Relaxed structures from a DFT study of the gas-phase reaction Ru(EtCp)(dmpd) + Si(OH)(NH2)3 → Ru(OSi(NH2)3)(EtCp) + Hdmpd; second reactant: a molecular model of a silanol on nitride, surface modeled: silicon nitride, Hdmpd: 2,4-dimethyl-1,3-pentadiene, dmpd: 2,4-dimethylpentadienyl

They can include metastable forms and fragments. Learned potentials proposed many of the starting structures.

The reactants' complex (14 C, 27 H, 3 N, 1 O, 1 Ru and 1 Si atoms, singlet), relaxed in ωB97X-D3(BJ):
47
pbc="F F F"
Ru 0.375 1.086 0.657
C 1.869 -0.419 1.047
H 2.852 -0.314 0.572
H 1.482 -1.438 1.011
C 1.672 0.398 2.206
C 2.806 1.222 2.774
H 3.377 0.629 3.508
H 2.444 2.133 3.274
H 3.501 1.516 1.973
C 0.364 0.578 2.761
H 0.283 1.3 3.58
C -0.868 0.185 2.145
C -0.882 -0.633 0.968
H -1.851 -0.669 0.454
H -0.341 -1.58 0.931
C -2.147 0.804 2.665
H -2.64 0.116 3.373
H -2.849 0.984 1.838
H -1.964 1.758 3.181
C -2.042 0.48 -2.441
H -1.446 0.722 -3.334
H -3.051 0.196 -2.781
H -1.577 -0.393 -1.963
C -2.114 1.666 -1.484
H -2.79 1.437 -0.643
H -2.561 2.533 -2.002
C -0.782 2.1 -0.926
C -0.604 3.017 0.156
H -1.408 3.468 0.738
C 0.794 3.236 0.343
H 1.248 3.883 1.093
C 1.492 2.444 -0.617
H 2.573 2.391 -0.744
C 0.52 1.741 -1.412
H 0.732 1.088 -2.256
N 0.731 -3.581 -3.326
H 1.524 -3.214 -3.828
H 0.541 -4.541 -3.564
Si 0.348 -2.958 -1.776
N 0.997 -3.659 -0.339
H 0.678 -4.573 -0.054
H 1.981 -3.545 -0.144
N -1.336 -3.209 -1.589
H -1.783 -3.049 -0.701
H -1.957 -3.036 -2.363
O 0.958 -1.437 -1.869
H 0.851 -0.86 -1.092
